Relaxed structures: Fm-3m NiO(100) on I41/amd Mg2NF(001)

2 cells of NiO(100) on 2 of Mg2NF(001), with [011] along [110]; the film is strained by +0.3% and +0.1% in the plane and +0.1% along its normal. The learned potential PET-MAD placed the film on the substrate, for up to three pairs of terminations. DFT then relaxed up to 6 Å on each side of the interface, with the rest of the substrate held and the rest of the film rigid, and the same atoms of each slab alone.

The interface (16 F, 32 Mg, 16 N, 36 Ni and 36 O atoms), relaxed in r2SCAN+rVV10:
136
Lattice="4.1561 4.1561 0 -4.1561 4.1561 0 0 0 50.4" pbc="T T F"
Mg 2.074 2.078 6.835
Mg 2.074 6.234 6.835
F -0.002 2.078 6.897
F -0.002 6.234 6.897
N -2.082 4.156 7.166
N 2.074 4.156 7.166
Mg -0.003 4.154 7.424
Mg 4.153 4.154 7.424
Mg -2.08 4.155 9.262
Mg 2.076 4.155 9.262
N -0.002 4.156 9.639
N 4.155 4.156 9.639
F 2.077 2.076 9.695
F 2.077 6.233 9.695
Mg -0.002 2.077 10.028
Mg -0.002 6.234 10.028
Mg 0 0 11.77
Mg 0 4.156 11.77
N 0 2.078 12.139
F -2.078 4.156 12.139
F 2.078 4.156 12.139
N 0 6.234 12.139
Mg -2.078 2.078 12.507
Mg 2.078 2.078 12.507
Mg 0 2.078 14.266
Mg 0 6.234 14.266
F 0 0 14.635
N -2.078 2.078 14.635
N 2.078 2.078 14.635
F 0 4.156 14.635
Mg -2.078 4.156 15.004
Mg 2.078 4.156 15.004
Mg -2.078 2.078 16.763
Mg 2.078 2.078 16.763
F 0 2.078 17.132
N -2.078 4.156 17.132
N 2.078 4.156 17.132
F 0 6.234 17.132
Mg 0 0 17.5
Mg 0 4.156 17.5
Mg -2.078 4.156 19.26
Mg 2.078 4.156 19.26
N 0 0 19.628
F -2.078 2.078 19.628
F 2.078 2.078 19.628
N 0 4.156 19.628
Mg 0 2.078 19.997
Mg 0 6.234 19.997
Mg -4.155 4.156 21.77
Mg 0.001 4.156 21.77
N 0.002 2.078 22.132
N 0.002 6.234 22.132
F -2.077 4.156 22.245
F 2.079 4.156 22.246
Mg -2.076 2.078 22.506
Mg -2.076 6.234 22.506
Mg 0.002 2.078 24.424
Mg 0.002 6.234 24.423
N -2.075 2.078 24.573
N -2.075 6.234 24.573
F -4.153 4.156 24.668
F 0.003 4.156 24.668
Mg -2.075 4.156 24.795
Mg 2.081 4.156 24.795
Ni -2.074 2.078 26.684
Ni -2.074 6.234 26.684
O 0.006 2.077 26.785
O -2.073 4.154 26.813
O 2.083 4.154 26.813
O 0.006 6.233 26.785
Ni -4.149 4.152 26.905
Ni 0.007 4.152 26.905
O 0.002 0.004 28.9
O -2.074 2.08 28.87
Ni 0.004 2.081 28.868
Ni -2.074 4.158 28.887
O 0.002 4.16 28.9
Ni 2.082 4.158 28.887
O -2.074 6.237 28.87
Ni 0.004 6.237 28.868
Ni -2.078 2.085 30.945
Ni 2.078 2.085 30.945
Ni 0 0.007 30.964
O 0.001 2.086 30.952
O -2.078 4.163 30.955
Ni 0 4.163 30.964
O 2.078 4.163 30.955
O 0.001 6.242 30.952
O -0.005 0.012 33.027
O -2.083 2.09 33.027
Ni -0.005 2.09 33.027
O 2.073 2.09 33.027
Ni -2.083 4.168 33.027
O -0.005 4.168 33.027
Ni 2.074 4.168 33.027
Ni -0.005 6.246 33.027
Ni -0.008 0.015 35.104
Ni -2.086 2.094 35.104
O -0.008 2.094 35.104
Ni 2.07 2.094 35.104
O -2.086 4.172 35.104
Ni -0.008 4.172 35.104
O 2.07 4.172 35.104
O -0.008 6.25 35.104
O -0.012 0.019 37.182
O -2.09 2.097 37.182
Ni -0.012 2.097 37.182
O 2.066 2.097 37.182
Ni -2.09 4.175 37.182
O -0.012 4.175 37.182
Ni 2.066 4.175 37.182
Ni -0.012 6.253 37.182
Ni -0.012 0.018 39.289
Ni -2.09 2.096 39.289
O -0.013 2.096 39.272
Ni 2.066 2.096 39.289
O -2.09 4.174 39.271
Ni -0.012 4.174 39.289
O 2.066 4.174 39.272
O -0.012 6.253 39.271
O -0.013 0.017 41.371
O -2.092 2.095 41.37
Ni -0.013 2.095 41.391
O 2.065 2.095 41.371
Ni -2.091 4.173 41.39
O -0.014 4.173 41.37
Ni 2.065 4.173 41.391
Ni -0.013 6.251 41.39
Ni -0.012 0.016 43.486
Ni -2.09 2.094 43.485
O -0.012 2.094 43.499
Ni 2.066 2.094 43.486
O -2.091 4.172 43.499
Ni -0.012 4.172 43.485
O 2.066 4.172 43.499
O -0.013 6.25 43.499

The strained slab of Fm-3m NiO(100) alone (36 Ni and 36 O atoms), relaxed in r2SCAN+rVV10:
72
Lattice="4.1561 4.1561 0 -4.1561 4.1561 0 0 0 30.24" pbc="T T F"
Ni -2.065 2.071 6.825
O 0.01 2.075 6.809
Ni -4.143 4.15 6.825
Ni 0.013 4.15 6.825
O -2.068 4.152 6.809
O 2.088 4.152 6.809
Ni -2.065 6.228 6.825
O 0.01 6.231 6.809
O -2.074 2.082 8.879
Ni 0.005 2.08 8.863
O 2.082 2.081 8.879
O -4.152 4.159 8.878
Ni -2.073 4.158 8.864
O 0.004 4.159 8.879
Ni 2.083 4.158 8.864
Ni 0.005 6.236 8.864
Ni 0.004 0.004 10.956
Ni -2.074 2.082 10.956
O 0.005 2.082 10.96
Ni 2.083 2.082 10.956
O -2.074 4.16 10.96
Ni 0.004 4.16 10.956
O 2.082 4.16 10.96
O 0.005 6.238 10.96
O -2.073 2.083 13.043
Ni 0.005 2.083 13.043
O 2.083 2.083 13.043
O -4.151 4.161 13.043
Ni -2.073 4.161 13.043
O 0.005 4.161 13.043
Ni 2.083 4.161 13.043
Ni 0.005 6.239 13.043
Ni 0.002 0.008 15.121
Ni -2.076 2.086 15.121
O 0.002 2.086 15.121
Ni 2.08 2.086 15.121
O -2.076 4.164 15.121
Ni 0.002 4.164 15.121
O 2.08 4.164 15.121
O 0.002 6.242 15.121
O -0.002 0.012 17.198
O -2.08 2.09 17.198
Ni -0.002 2.09 17.198
O 2.076 2.09 17.198
Ni -2.08 4.168 17.198
O -0.002 4.168 17.198
Ni 2.076 4.168 17.198
Ni -0.002 6.246 17.198
Ni -0.002 0.01 19.306
Ni -2.08 2.089 19.306
O -0.003 2.088 19.289
Ni 2.076 2.088 19.306
O -2.08 4.167 19.288
Ni -0.002 4.167 19.306
O 2.075 4.167 19.289
O -0.002 6.245 19.288
O -0.003 0.01 21.388
O -2.082 2.087 21.386
Ni -0.003 2.088 21.407
O 2.075 2.088 21.388
Ni -2.081 4.166 21.407
O -0.004 4.165 21.386
Ni 2.075 4.166 21.407
Ni -0.003 6.244 21.407
Ni -0.002 0.008 23.503
Ni -2.08 2.086 23.502
O -0.003 2.086 23.516
Ni 2.076 2.086 23.503
O -2.081 4.165 23.516
Ni -0.002 4.164 23.502
O 2.076 4.164 23.516
O -0.003 6.243 23.516
